Relaxed structures: P41212 SiO2(101) on Pna21 ZnGeN2(010)

2 cells of SiO2(101) on 3 of ZnGeN2(010), with [010] along [001]; the film is strained by +4.6% and −3.5% in the plane and −1.3% along its normal. The learned potential PET-MAD placed the film on the substrate, for up to three pairs of terminations. DFT then relaxed up to 6 Å on each side of the interface, with the rest of the substrate held and the rest of the film rigid, and the same atoms of each slab alone.

The interface (36 Ge, 72 N, 80 O, 40 Si and 36 Zn atoms), relaxed in r2SCAN+rVV10:
264
Lattice="5.1819 0 0 0 16.3177 0 0 0 51.84" pbc="T T F"
N 0.705 3.039 6.752
N 0.705 8.478 6.752
N 0.705 13.917 6.752
N 3.161 4.91 7.005
N 3.161 10.349 7.005
N 3.161 15.788 7.005
Zn 5.066 4.74 7.071
Zn 5.066 10.179 7.071
Zn 5.066 15.618 7.071
Ge 2.374 3.295 7.161
Ge 2.374 8.735 7.161
Ge 2.374 14.174 7.161
N 3.169 2.18 8.376
Zn 5.179 2.222 8.432
N 3.169 7.619 8.376
Zn 5.179 7.662 8.432
N 3.169 13.058 8.376
Zn 5.179 13.101 8.432
Ge 2.58 0.425 8.481
Ge 2.58 5.865 8.481
Ge 2.58 11.304 8.481
N 0.723 0.347 8.587
N 0.723 5.786 8.587
N 0.723 11.226 8.587
N 3.314 5.092 10.01
N 3.314 10.531 10.01
N 3.314 15.97 10.01
Zn 2.585 3.19 10.139
Ge 5.177 5.018 10.117
Zn 2.585 8.63 10.139
Ge 5.177 10.457 10.117
Zn 2.585 14.069 10.139
Ge 5.177 15.897 10.117
N 0.551 3.241 10.19
N 0.551 8.68 10.19
N 0.551 14.119 10.19
N 0.561 0.53 11.609
N 0.561 5.97 11.609
N 0.561 11.409 11.609
Zn 2.595 0.453 11.713
Ge 0 2.301 11.705
Zn 2.595 5.892 11.713
Ge 0 7.741 11.705
Zn 2.595 11.331 11.713
Ge 0 13.18 11.705
N 3.322 2.36 11.801
N 3.322 7.799 11.801
N 3.322 13.238 11.801
N 0.731 3.08 13.218
N 0.731 8.519 13.218
N 0.731 13.958 13.218
Ge 2.591 3.138 13.314
Zn 0.004 4.986 13.306
Ge 2.591 8.577 13.314
Zn 0.004 10.426 13.306
Ge 2.591 14.016 13.314
Zn 0.004 15.865 13.306
N 3.152 4.909 13.41
N 3.152 10.348 13.41
N 3.152 15.787 13.41
N 3.152 2.189 14.819
N 3.152 7.628 14.819
N 3.152 13.068 14.819
Ge 2.591 0.418 14.915
Zn 0.004 2.267 14.923
Ge 2.591 5.857 14.915
Zn 0.004 7.706 14.923
Ge 2.591 11.297 14.915
Zn 0.004 13.145 14.923
N 0.731 0.36 15.011
N 0.731 5.799 15.011
N 0.731 11.239 15.011
N 3.322 5.079 16.428
N 3.322 10.518 16.428
N 3.322 15.958 16.428
Zn 2.595 3.172 16.516
Ge 0 5.021 16.524
Zn 2.595 8.612 16.516
Ge 0 10.46 16.524
Zn 2.595 14.051 16.516
Ge 0 15.899 16.524
N 0.561 3.25 16.62
N 0.561 8.689 16.62
N 0.561 14.128 16.62
N 0.561 0.53 18.029
N 0.561 5.97 18.029
N 0.561 11.409 18.029
Zn 2.595 0.453 18.133
Ge 0 2.301 18.125
Zn 2.595 5.892 18.133
Ge 0 7.741 18.125
Zn 2.595 11.331 18.133
Ge 0 13.18 18.125
N 3.322 2.36 18.22
N 3.322 7.799 18.22
N 3.322 13.238 18.22
N 0.731 3.08 19.638
N 0.731 8.519 19.638
N 0.731 13.958 19.638
Ge 2.59 3.147 19.736
Ge 2.591 8.57 19.746
Zn 5.164 10.419 19.682
Ge 2.585 14.022 19.719
Zn 0.016 15.851 19.722
Zn 0.009 4.986 19.755
N 3.152 10.319 19.797
N 3.169 15.799 19.795
N 3.144 4.929 19.884
N 3.157 13.04 21.159
N 0.768 0.43 21.337
Ge 2.616 0.435 21.294
N 3.152 2.252 21.284
N 3.131 7.629 21.32
N 0.724 11.179 21.331
Ge 2.574 11.299 21.281
Zn 5.163 13.111 21.266
Zn 0.008 2.267 21.387
Ge 2.575 5.859 21.387
Zn 0.001 7.703 21.366
N 0.709 5.763 21.56
N 3.421 15.99 22.744
N 3.315 10.511 22.787
N 0.612 14.188 22.787
Zn 2.46 3.183 22.932
Ge 5.162 10.524 22.901
Zn 2.594 14.101 22.873
Ge 0.09 15.934 22.879
N 3.288 5.105 23
Zn 2.582 8.739 23.029
Ge 5.161 4.96 23.078
N 0.567 8.697 23.139
N 0.471 3.21 23.235
N 0.58 11.499 24.247
Ge 5.082 13.224 24.218
N 0.799 0.557 24.275
Zn 2.47 11.696 24.341
Zn 2.668 0.352 24.403
Zn 2.608 6.305 24.405
N 3.337 13.327 24.442
N 0.57 5.979 24.565
Ge 5.163 7.858 24.633
Ge 0.083 2.117 24.771
N 3.358 8.069 24.993
N 3.573 1.774 25.36
O 0.606 14.281 25.484
O 0.801 3.131 26.125
O 0.663 7.651 26.303
Si 0.634 6.006 26.354
Si 3.247 8.9 26.608
O 0.919 12.093 26.708
O 4.512 9.9 26.809
O 1.958 9.816 26.855
Si 0.357 13.588 26.894
Si 3.578 1.167 26.975
O 2.007 5.517 27.052
O 4.535 5.472 27.154
O 3.168 15.923 27.18
Si 0.666 10.666 27.341
O 3.967 13.462 27.26
O 5.069 1.248 27.619
Si 0.963 2.462 27.625
O 3.279 7.746 27.753
O 2.493 2.004 27.851
Si 3.259 6.144 27.905
Si 2.923 14.503 27.923
O 1.318 14.296 27.973
O 0.584 11.089 28.909
O 0.61 3.324 28.97
O 3.234 5.804 29.471
O 3.297 14.204 29.459
O 0.785 1.091 30.43
O 0.778 9.201 30.435
Si 0.464 2.671 30.464
Si 0.463 10.774 30.477
O 4.118 2.865 30.97
Si 3.553 6.37 30.976
O 4.118 11.024 30.97
Si 3.553 14.528 30.976
O 5.089 6.862 31.068
O 5.089 15.021 31.068
O 2.497 7.525 31.376
O 2.497 15.684 31.376
O 1.527 3.365 31.475
Si 0.961 8.018 31.469
O 1.527 11.524 31.475
Si 0.961 16.177 31.469
Si 3.056 3.581 31.956
O 3.368 5.159 32.019
Si 3.056 11.739 31.956
O 3.368 13.318 32.019
O 0.649 0.421 32.955
O 0.649 8.58 32.955
O 3.236 3.009 33.455
O 3.236 11.168 33.455
O 0.775 6.43 34.389
O 0.775 14.589 34.389
Si 0.465 8.008 34.453
Si 0.465 16.167 34.453
O 4.118 0.067 34.934
Si 3.553 3.571 34.94
O 4.118 8.225 34.934
Si 3.553 11.73 34.94
O 5.089 4.064 35.032
O 5.089 12.222 35.032
O 2.497 4.726 35.34
O 2.497 12.885 35.34
O 1.527 0.566 35.438
Si 0.961 5.219 35.432
O 1.527 8.725 35.438
Si 0.961 13.378 35.432
Si 3.056 0.782 35.92
Si 3.056 8.941 35.92
O 3.368 2.36 35.983
O 3.368 10.519 35.983
O 0.649 5.781 36.918
O 0.649 13.94 36.918
O 3.236 0.21 37.418
O 3.236 8.369 37.418
O 0.775 3.631 38.353
Si 0.465 5.21 38.417
O 0.775 11.79 38.353
Si 0.465 13.368 38.417
Si 3.553 0.772 38.903
O 4.118 5.427 38.897
Si 3.553 8.931 38.903
O 4.118 13.585 38.897
O 5.089 1.265 38.995
O 5.089 9.424 38.995
O 2.497 1.927 39.303
O 2.497 10.086 39.303
Si 0.961 2.42 39.396
O 1.527 5.926 39.402
Si 0.961 10.579 39.396
O 1.527 14.085 39.402
Si 3.059 6.135 39.888
Si 3.059 14.293 39.888
O 3.366 7.72 39.97
O 3.366 15.878 39.97
O 0.633 2.982 40.857
O 0.633 11.14 40.857
O 3.215 5.575 41.408
O 3.215 13.733 41.408
O 0.43 0.888 42.389
Si 0.239 2.564 42.362
O 0.43 9.047 42.389
Si 0.239 10.723 42.362
O 3.877 2.864 42.592
O 3.877 11.023 42.592
Si 3.321 5.968 42.966
Si 0.769 7.667 42.988
Si 3.321 14.127 42.966
Si 0.769 15.826 42.988
O 4.817 6.624 43.23
O 2.254 7.224 43.187
O 4.817 14.783 43.23
O 2.254 15.383 43.187
O 1.306 3.188 43.345
O 1.306 11.347 43.345
Si 2.873 3.167 43.909
Si 2.873 11.326 43.909
O 3.101 4.838 44.033
O 3.101 12.996 44.033
O 3.142 2.223 45.088
O 3.142 10.382 45.088

The strained slab of P41212 SiO2(101) alone (80 O and 40 Si atoms), relaxed in r2SCAN+rVV10:
120
Lattice="5.1819 0 0 0 16.3177 0 0 0 33.6" pbc="T T F"
O 0.738 6.616 7.047
O 0.366 14.915 7.236
O 0.474 3.931 8.01
O 0.593 12.143 8.009
Si 0.87 5.574 8.157
Si 0.203 13.775 8.247
O 4.744 1.583 8.847
O 2.124 2.01 8.78
O 2.407 5.345 8.801
O 4.766 9.791 8.762
O 2.141 10.177 8.82
O 3.817 13.523 8.783
Si 3.303 1.009 8.942
Si 3.34 9.197 8.928
Si 0.711 10.964 9.046
Si 0.688 2.772 9.053
O 5.041 5.91 9.461
O 3.134 7.772 9.479
O 3.047 15.932 9.547
O 1.215 14.007 9.584
Si 3.483 6.134 9.655
Si 2.776 14.289 9.705
O 0.629 3.175 10.624
O 0.606 11.33 10.62
O 3.166 5.824 11.21
O 3.212 13.95 11.22
O 0.773 1.067 12.098
O 0.772 9.226 12.098
Si 0.464 2.651 12.151
Si 0.462 10.81 12.152
O 4.113 2.861 12.655
Si 3.547 6.365 12.661
O 4.113 11.02 12.655
Si 3.547 14.524 12.661
O 5.083 6.858 12.752
O 5.083 15.016 12.752
O 2.491 7.52 13.061
O 2.491 15.679 13.061
O 1.522 3.36 13.159
Si 0.956 8.013 13.153
O 1.522 11.519 13.159
Si 0.956 16.172 13.153
Si 3.05 3.576 13.641
Si 3.05 11.735 13.641
O 3.363 5.154 13.704
O 3.363 13.313 13.704
O 0.643 0.417 14.639
O 0.643 8.575 14.639
O 3.231 3.004 15.139
O 3.231 11.163 15.139
O 0.77 6.425 16.074
Si 0.459 8.004 16.138
O 0.77 14.584 16.074
Si 0.459 16.163 16.138
O 4.113 0.062 16.619
Si 3.547 3.566 16.624
O 4.113 8.221 16.619
Si 3.547 11.725 16.624
O 5.083 4.059 16.716
O 5.083 12.218 16.716
O 2.491 4.721 17.024
O 2.491 12.88 17.024
O 1.522 0.561 17.123
Si 0.956 5.215 17.117
O 1.522 8.72 17.123
Si 0.956 13.373 17.117
Si 3.05 0.777 17.604
Si 3.05 8.936 17.604
O 3.363 2.355 17.667
O 3.363 10.514 17.667
O 0.643 5.777 18.603
O 0.643 13.935 18.603
O 3.231 0.205 19.103
O 3.231 8.364 19.103
O 0.77 3.627 20.037
O 0.77 11.785 20.037
Si 0.459 5.205 20.102
Si 0.459 13.364 20.102
Si 3.547 0.767 20.588
O 4.113 5.422 20.582
Si 3.547 8.926 20.588
O 4.113 13.581 20.582
O 5.083 1.26 20.68
O 5.083 9.419 20.68
O 2.491 1.923 20.988
O 2.491 10.081 20.988
Si 0.956 2.416 21.081
O 1.522 5.921 21.087
Si 0.956 10.575 21.081
O 1.522 14.08 21.087
Si 3.053 6.13 21.573
Si 3.053 14.289 21.573
O 3.36 7.715 21.655
O 3.36 15.874 21.655
O 0.627 2.977 22.542
O 0.627 11.136 22.542
O 3.21 5.57 23.093
O 3.21 13.729 23.093
Si 0.233 2.559 24.047
Si 0.233 10.718 24.047
O 0.425 0.884 24.073
O 0.425 9.043 24.073
O 3.871 2.859 24.277
O 3.871 11.018 24.277
Si 3.315 5.963 24.65
Si 0.763 7.662 24.672
Si 3.315 14.122 24.65
Si 0.763 15.821 24.672
O 4.811 6.62 24.914
O 2.248 7.219 24.872
O 4.811 14.778 24.914
O 2.248 15.378 24.872
O 1.3 3.184 25.029
O 1.3 11.342 25.029
Si 2.867 3.163 25.593
Si 2.867 11.321 25.593
O 3.096 4.833 25.718
O 3.096 12.992 25.718
O 3.137 2.219 26.772
O 3.137 10.377 26.772

The interface (36 Ge, 72 N, 80 O, 40 Si and 36 Zn atoms), relaxed in r2SCAN+rVV10:
264
Lattice="5.1819 0 0 0 16.3177 0 0 0 53.76" pbc="T T F"
N 3.163 2.27 7.397
N 3.163 7.709 7.397
N 3.163 13.148 7.397
N 0.75 0.405 7.679
Zn 5.032 2.155 7.703
N 0.75 5.844 7.679
Zn 5.032 7.594 7.703
N 0.75 11.284 7.679
Zn 5.032 13.033 7.703
Ge 2.498 0.713 7.843
Ge 2.498 6.152 7.843
Ge 2.498 11.591 7.843
Zn 2.579 3.211 9.093
Ge 0.012 5.018 9.148
N 3.332 5.062 9.05
Zn 2.579 8.65 9.093
Ge 0.012 10.457 9.148
N 3.332 10.502 9.05
Zn 2.579 14.089 9.093
Ge 0.012 15.896 9.148
N 3.332 15.941 9.05
N 0.553 3.254 9.253
N 0.553 8.693 9.253
N 0.553 14.132 9.253
N 0.553 0.531 10.673
N 0.553 5.97 10.673
N 0.553 11.409 10.673
Zn 2.589 0.462 10.812
Ge 5.174 2.307 10.772
Zn 2.589 5.901 10.812
Ge 5.174 7.746 10.772
Zn 2.589 11.34 10.812
Ge 5.174 13.185 10.772
N 3.313 2.367 10.85
N 3.313 7.806 10.85
N 3.313 13.246 10.85
N 0.731 3.08 12.276
N 0.731 8.519 12.276
N 0.731 13.958 12.276
Ge 2.591 3.138 12.371
Zn 0.004 4.986 12.364
Ge 2.591 8.577 12.371
Zn 0.004 10.426 12.364
Ge 2.591 14.016 12.371
Zn 0.004 15.865 12.364
N 3.152 4.909 12.468
N 3.152 10.348 12.468
N 3.152 15.787 12.468
N 3.152 2.189 13.876
N 3.152 7.628 13.876
N 3.152 13.068 13.876
Ge 2.591 0.418 13.973
Zn 0.004 2.267 13.98
Ge 2.591 5.857 13.973
Zn 0.004 7.706 13.98
Ge 2.591 11.297 13.973
Zn 0.004 13.145 13.98
N 0.731 0.36 14.068
N 0.731 5.799 14.068
N 0.731 11.239 14.068
N 3.322 5.079 15.486
N 3.322 10.518 15.486
N 3.322 15.958 15.486
Zn 2.595 3.172 15.574
Ge 0 5.021 15.581
Zn 2.595 8.612 15.574
Ge 0 10.46 15.581
Zn 2.595 14.051 15.574
Ge 0 15.899 15.581
N 0.561 3.25 15.678
N 0.561 8.689 15.678
N 0.561 14.128 15.678
N 0.561 0.53 17.086
N 0.561 5.97 17.086
N 0.561 11.409 17.086
Zn 2.595 0.453 17.19
Ge 0 2.301 17.183
Zn 2.595 5.892 17.19
Ge 0 7.741 17.183
Zn 2.595 11.331 17.19
Ge 0 13.18 17.183
N 3.322 2.36 17.278
N 3.322 7.799 17.278
N 3.322 13.238 17.278
N 0.731 3.08 18.696
N 0.731 8.519 18.696
N 0.731 13.958 18.696
Ge 2.591 3.138 18.791
Zn 0.004 4.986 18.784
Ge 2.591 8.577 18.791
Zn 0.004 10.426 18.784
Ge 2.591 14.016 18.791
Zn 0.004 15.865 18.784
N 3.152 4.909 18.888
N 3.152 10.348 18.888
N 3.152 15.787 18.888
N 3.152 2.189 20.296
N 3.152 7.628 20.296
N 3.152 13.068 20.296
Ge 2.588 0.42 20.395
Zn 0.009 2.282 20.407
Ge 2.604 5.858 20.405
Zn 5.181 7.687 20.38
Ge 2.579 11.295 20.377
Zn 5.177 13.15 20.381
N 0.728 0.375 20.48
N 0.745 5.797 20.492
N 0.721 11.247 20.487
N 3.342 5.117 21.937
N 3.3 10.504 21.904
Zn 2.579 14.083 21.949
N 3.321 15.956 21.896
Zn 2.616 3.201 21.958
Ge 0.026 5.055 22.028
Zn 2.585 8.578 22.046
N 0.541 8.67 22.04
Ge 5.166 10.428 21.973
N 0.545 14.136 22.041
Ge 5.181 15.918 22.001
N 0.581 3.274 22.095
Zn 2.47 11.457 23.435
N 0.582 0.528 23.502
N 0.614 6.025 23.541
N 0.501 11.422 23.491
Ge 0.048 2.284 23.606
Ge 0.044 7.808 23.644
Ge 5.17 13.216 23.571
Zn 2.598 0.469 23.66
N 3.365 2.315 23.662
Zn 2.647 5.977 23.717
N 3.315 13.185 23.699
N 3.368 7.882 23.817
Ge 2.55 3.387 24.893
N 0.813 8.823 24.912
Ge 2.487 14.312 24.922
N 0.744 13.986 25.001
N 0.795 3.098 25.084
Zn 5.132 4.886 25.084
Zn 4.999 10.442 25.081
N 3.25 4.923 25.344
Ge 2.53 8.602 25.334
N 3.214 15.85 25.291
Zn 5.148 15.85 25.253
N 3.411 10.021 26.102
O 2.24 7.294 26.509
O 0.72 16.079 27.019
O 1.192 5.004 27.597
O 1.28 13.309 27.677
Si 1.85 6.519 27.811
Si 3.689 10.248 27.777
Si 0.723 14.826 27.98
O 5.061 11.11 28.052
O 2.79 3.067 28.345
O 4.33 14.525 28.418
Si 3.978 2.061 28.462
O 0.226 2.676 28.459
O 2.472 11.059 28.462
O 3.264 6.259 28.576
O 3.815 8.86 28.646
Si 1.158 11.967 28.585
Si 1.371 3.826 28.655
O 0.674 7.208 28.719
O 3.701 0.681 29.079
Si 4.295 7.4 29.124
O 1.753 15.239 29.23
Si 3.337 15.386 29.322
O 1.114 12.461 30.149
O 1.314 4.34 30.184
O 4.067 7.135 30.705
O 3.841 15.125 30.815
O 1.463 2.264 31.662
Si 1.151 3.844 31.732
O 1.473 10.422 31.679
Si 1.137 11.998 31.699
O 4.802 4.062 32.223
Si 4.236 7.566 32.229
O 4.802 12.221 32.223
Si 4.236 15.725 32.229
O 0.59 8.059 32.321
O 0.59 16.218 32.321
O 3.18 0.563 32.629
O 3.18 8.722 32.629
Si 1.645 1.056 32.722
O 2.211 4.562 32.727
Si 1.645 9.215 32.722
O 2.211 12.72 32.727
Si 3.739 4.777 33.209
Si 3.739 12.936 33.209
O 4.051 6.355 33.272
O 4.051 14.514 33.272
O 1.332 1.618 34.207
O 1.332 9.777 34.207
O 3.92 4.206 34.708
O 3.92 12.364 34.708
O 1.459 7.627 35.642
O 1.459 15.786 35.642
Si 1.148 1.046 35.706
Si 1.148 9.205 35.706
O 4.802 1.263 36.187
Si 4.236 4.768 36.193
O 4.802 9.422 36.187
Si 4.236 12.927 36.193
O 0.59 5.26 36.284
O 0.59 13.419 36.284
O 3.18 5.923 36.593
O 3.18 14.082 36.593
O 2.211 1.763 36.691
Si 1.645 6.416 36.685
O 2.211 9.922 36.691
Si 1.645 14.575 36.685
Si 3.739 1.979 37.173
O 4.051 3.557 37.235
Si 3.739 10.137 37.173
O 4.051 11.715 37.235
O 1.332 6.978 38.171
O 1.332 15.137 38.171
O 3.92 1.407 38.671
O 3.92 9.566 38.671
O 1.459 4.828 39.606
O 1.459 12.987 39.606
Si 1.148 6.406 39.67
Si 1.148 14.565 39.67
Si 4.236 1.969 40.156
O 0.59 2.462 40.248
O 4.802 6.623 40.15
Si 4.236 10.128 40.156
O 0.59 10.62 40.248
O 4.802 14.782 40.15
O 3.18 3.124 40.556
Si 1.645 3.617 40.649
O 3.18 11.283 40.556
Si 1.645 11.776 40.649
O 2.211 7.123 40.655
O 2.211 15.282 40.655
Si 3.742 7.331 41.141
Si 3.742 15.49 41.141
O 4.049 0.757 41.223
O 4.049 8.916 41.223
O 1.316 4.178 42.11
O 1.316 12.337 42.11
O 3.898 6.771 42.661
O 3.898 14.93 42.661
O 1.113 2.085 43.641
Si 0.922 3.761 43.615
O 1.113 10.244 43.641
Si 0.922 11.919 43.615
O 4.56 4.061 43.845
O 4.56 12.22 43.845
Si 1.452 0.705 44.24
Si 4.004 7.165 44.218
Si 1.452 8.864 44.24
Si 4.004 15.324 44.218
O 2.937 0.262 44.44
O 2.937 8.421 44.44
O 0.318 7.821 44.483
O 0.318 15.98 44.483
O 1.989 4.385 44.598
O 1.989 12.544 44.598
Si 3.556 4.364 45.162
Si 3.556 12.523 45.162
O 3.784 6.035 45.286
O 3.784 14.193 45.286
O 3.825 3.42 46.34
O 3.825 11.579 46.34
